Relaxed surfaces of Hg8RuCd3Te12 (P1)

Miller indices refer to the conventional cell with roughly a = 8.0 Å, b = 8.0 Å, c = 15.3 Å, alpha = 85.0°, beta = 80.0°, gamma = 60.0°. A slab's termination, or an adsorbate's site, needn't be the most stable one. Unless it was free, the lattice is the bulk crystal's, which may come from another functional.

A (010) slab (6 Cd, 16 Hg, 2 Ru and 24 Te atoms), relaxed in r2SCAN with the first 16 atoms held:
48
Lattice="8.0349 0 0 -2.6835 14.9037 0 0 0 26.2781" pbc="T T F"
Te 0.053 2.841 11.81
Hg -2.662 14.879 11.838
Hg 5.422 3.79 11.917
Hg 2.7 7.272 11.871
Te 2.7 10.183 11.863
Hg 0.008 11.08 11.862
Te 0.014 13.942 11.883
Te 5.515 6.659 12.105
Cd 4.046 0 14.18
Te 4.006 2.846 14.191
Hg 1.297 3.769 14.182
Te 1.092 6.644 14.186
Ru -1.313 7.422 14.186
Te -1.314 9.966 14.188
Hg 4.055 11.108 14.173
Te 4.053 13.975 14.18
Te 0.035 2.915 7.005
Te 0.111 14.013 7.013
Te 2.749 9.88 7.149
Te 4.958 6.701 7.203
Ru 2.542 7.359 7.251
Cd 0.367 0.258 7.818
Hg 5.65 4.026 7.814
Hg 0.427 11.338 7.791
Cd 1.29 3.79 9.382
Te 1.448 6.651 9.394
Hg 1.24 14.838 9.447
Hg 6.606 7.255 9.476
Cd 3.957 11.022 9.459
Te -1.376 10.164 9.581
Te 3.961 13.894 9.558
Te 3.952 2.798 9.675
Te 5.206 6.64 16.089
Te -0.101 2.807 16.447
Te -0.095 13.955 16.433
Te 2.581 10.26 16.459
Cd 5.268 3.786 16.551
Cd -0.126 11.106 16.614
Hg 5.206 14.843 16.64
Hg 2.491 7.401 16.671
Hg -1.158 7.706 18.054
Hg 4.339 0.31 18.193
Hg 1.666 4.006 18.213
Hg 4.312 11.474 18.248
Te 4.108 2.978 18.986
Te 1.22 6.621 19.037
Te -1.338 10.31 19.025
Te 4.048 14.109 19.081
